Relaxed structures: I4/mmm Pt2Si(112) on Cmcm Al2TiO5(010)

3 cells of Pt2Si(112) on 2 of Al2TiO5(010), with [1-31] along [100]; the film is strained by +4.5% and −2.7% in the plane and −0.7% along its normal. The learned potential PET-MAD placed the film on the substrate, for up to three pairs of terminations. DFT then relaxed up to 6 Å on each side of the interface, with the rest of the substrate held and the rest of the film rigid, and the same atoms of each slab alone.

The interface (32 Al, 80 O, 36 Pt, 18 Si and 16 Ti atoms), relaxed in r2SCAN+rVV10:
182
Lattice="7.1802 0 0 0 9.6411 0 0 0 43.2" pbc="T T F"
O 3.589 0.972 6.75
O 7.179 0.972 6.75
O 3.586 3.851 6.747
O 7.177 3.851 6.747
Ti 3.589 2.413 7.771
Ti 7.179 2.413 7.771
Al 3.589 5.256 7.824
Al 7.179 5.256 7.824
Al 0 9.207 7.827
Al 3.59 9.207 7.827
O 1.794 5.519 8.017
O 5.384 5.519 8.017
O 1.795 8.951 8.022
O 5.385 8.951 8.022
O 3.589 7.234 8.472
O 7.179 7.234 8.472
O 1.794 2.412 8.709
O 5.384 2.412 8.709
O 3.589 0.617 9.333
O 7.179 0.617 9.333
O 3.589 4.205 9.331
O 7.179 4.205 9.331
Ti 1.795 7.231 9.291
Ti 5.385 7.231 9.291
Al 1.793 0.648 9.703
Al 5.384 0.648 9.703
Al 1.793 4.171 9.703
Al 5.383 4.171 9.703
O 1.794 5.931 10.564
O 5.384 5.931 10.564
O 1.793 8.529 10.566
O 5.383 8.529 10.566
O 1.794 1.138 11.438
O 5.384 1.138 11.438
O 1.794 3.681 11.437
O 5.384 3.681 11.437
Al 1.795 5.361 12.312
Al 5.385 5.361 12.312
Al 1.795 9.101 12.312
Al 5.385 9.101 12.312
Ti 1.795 2.41 12.728
Ti 5.385 2.41 12.728
O 0 5.46 12.749
O 3.59 5.46 12.749
O 0 9.002 12.749
O 3.59 9.002 12.749
O 1.795 7.231 13.191
O 5.385 7.231 13.191
O 0 2.41 13.478
O 3.59 2.41 13.478
O 1.795 0.639 13.919
O 5.385 0.639 13.919
O 1.795 4.182 13.919
O 5.385 4.182 13.919
Ti 0 7.231 13.941
Ti 3.59 7.231 13.941
Al 0 0.54 14.356
Al 3.59 0.54 14.356
Al 0 4.28 14.356
Al 3.59 4.28 14.356
O 0 5.948 15.251
O 3.59 5.948 15.251
O 0 8.514 15.251
O 3.59 8.514 15.251
O 0 1.127 16.081
O 3.59 1.127 16.081
O 0 3.693 16.081
O 3.59 3.693 16.081
Al 0 5.361 16.976
Al 3.59 5.361 16.976
Al 0 9.101 16.976
Al 3.59 9.101 16.976
Ti 0 2.41 17.392
Ti 3.59 2.41 17.392
O 1.795 5.46 17.413
O 5.385 5.46 17.413
O 1.795 9.002 17.413
O 5.385 9.002 17.413
O 0 7.231 17.854
O 3.59 7.231 17.854
O 1.795 2.41 18.142
O 5.385 2.41 18.142
O 0 0.639 18.583
O 3.59 0.639 18.583
O 0 4.182 18.583
O 3.59 4.182 18.583
Ti 1.795 7.231 18.604
Ti 5.385 7.231 18.604
Al 1.795 0.54 19.02
Al 5.385 0.54 19.02
Al 1.795 4.28 19.02
Al 5.385 4.28 19.02
O 1.808 5.948 19.91
O 5.38 5.947 19.904
O 1.781 8.514 19.91
O 5.391 8.515 19.904
O 1.776 1.129 20.766
O 5.404 1.132 20.75
O 1.814 3.692 20.766
O 5.365 3.689 20.75
Al 1.833 5.369 21.637
Al 5.359 5.363 21.625
Al 1.756 9.093 21.636
Al 5.411 9.1 21.625
O 0.011 5.433 22.029
O 3.579 9.03 22.029
Ti 1.795 2.411 22.071
Ti 5.385 2.411 22.066
O 3.593 5.461 22.085
O 7.177 9.004 22.087
O 5.385 7.232 22.436
O 1.794 7.232 22.507
O 3.584 2.362 22.843
O 0.005 2.46 22.843
Ti 3.605 7.234 23.218
Ti 7.164 7.229 23.22
O 1.771 0.65 23.317
O 5.376 0.671 23.259
O 1.819 4.172 23.316
O 5.393 4.151 23.26
Al 3.582 0.48 23.586
Al 0.007 4.342 23.586
Al 7.141 0.638 23.866
Al 3.629 4.183 23.869
O 7.113 5.92 24.485
O 3.656 8.542 24.484
O 3.752 5.916 24.58
O 7.015 8.549 24.581
Pt 6.732 1.54 26.326
Pt 4.028 3.286 26.327
Si 4.095 5.715 26.29
Si 6.668 8.752 26.29
Si 1.79 2.414 26.473
Pt 6.486 6.264 26.546
Pt 4.275 8.206 26.545
Pt 1.813 0.054 26.637
Pt 1.769 4.775 26.638
Si 5.38 2.414 28.246
Pt 2.992 6.45 28.443
Pt 0.589 8.02 28.443
Pt 5.439 0.027 28.497
Pt 3.058 1.665 28.508
Pt 0.521 3.164 28.507
Pt 5.32 4.801 28.497
Si 0.55 5.611 28.49
Si 3.03 8.859 28.49
Pt 6.569 1.629 30.473
Si 1.79 2.415 30.462
Pt 4.19 3.201 30.473
Pt 1.792 4.846 30.457
Si 4.159 5.62 30.454
Pt 6.553 6.424 30.471
Pt 4.207 8.046 30.471
Si 6.602 8.851 30.454
Pt 1.787 9.625 30.457
Pt 2.989 1.624 32.464
Si 5.377 2.412 32.47
Pt 0.591 3.205 32.464
Pt 5.383 4.838 32.464
Si 0.59 5.626 32.47
Pt 2.984 6.419 32.464
Pt 0.596 8.052 32.464
Si 2.984 8.84 32.47
Pt 5.378 9.632 32.464
Pt 1.782 0.007 34.428
Pt 6.595 1.624 34.431
Pt 4.175 3.221 34.428
Pt 1.808 4.838 34.431
Pt 6.568 6.434 34.428
Pt 4.202 8.051 34.431
Si 1.793 2.421 34.532
Si 4.187 5.634 34.532
Si 6.58 8.848 34.532
Pt 5.331 0.03 36.385
Pt 3.054 1.603 36.382
Pt 0.544 3.244 36.385
Pt 5.447 4.817 36.382
Pt 2.937 6.457 36.385
Pt 0.661 8.031 36.382
Si 5.387 2.425 36.487
Si 0.601 5.638 36.487
Si 2.994 8.852 36.487

The strained slab of I4/mmm Pt2Si(112) alone (36 Pt and 18 Si atoms), relaxed in r2SCAN+rVV10:
54
Lattice="7.1802 0 0 0 9.6411 0 0 0 23.04" pbc="T T F"
Si 1.786 2.417 6.442
Si 4.18 5.63 6.441
Si 6.574 8.844 6.442
Pt 1.705 0.039 6.601
Pt 6.655 1.58 6.601
Pt 4.098 3.253 6.601
Pt 1.868 4.794 6.6
Pt 6.493 6.466 6.6
Pt 4.262 8.008 6.601
Si 5.377 2.417 8.44
Si 0.59 5.631 8.44
Si 2.984 8.844 8.44
Pt 5.363 0.003 8.539
Pt 2.997 1.617 8.54
Pt 0.576 3.217 8.539
Pt 5.391 4.83 8.54
Pt 2.969 6.431 8.539
Pt 0.604 8.044 8.54
Pt 6.576 1.631 10.516
Si 1.787 2.418 10.496
Pt 4.177 3.204 10.515
Pt 1.789 4.844 10.515
Si 4.18 5.631 10.496
Pt 6.57 6.418 10.515
Pt 4.183 8.058 10.516
Si 6.574 8.845 10.496
Pt 1.783 9.632 10.515
Pt 2.986 1.627 12.512
Si 5.374 2.415 12.518
Pt 0.588 3.208 12.512
Pt 5.379 4.841 12.512
Si 0.587 5.629 12.518
Pt 2.981 6.421 12.512
Pt 0.593 8.054 12.512
Si 2.981 8.842 12.518
Pt 5.375 9.635 12.512
Pt 1.778 0.01 14.476
Pt 6.592 1.627 14.479
Pt 4.172 3.223 14.476
Pt 1.805 4.84 14.479
Pt 6.565 6.437 14.476
Pt 4.198 8.054 14.479
Si 1.79 2.424 14.58
Si 4.184 5.637 14.58
Si 6.577 8.851 14.58
Pt 5.328 0.033 16.433
Pt 3.051 1.606 16.43
Pt 0.541 3.247 16.433
Pt 5.444 4.82 16.43
Pt 2.934 6.46 16.433
Pt 0.657 8.034 16.43
Si 5.384 2.428 16.535
Si 0.597 5.641 16.535
Si 2.991 8.855 16.535
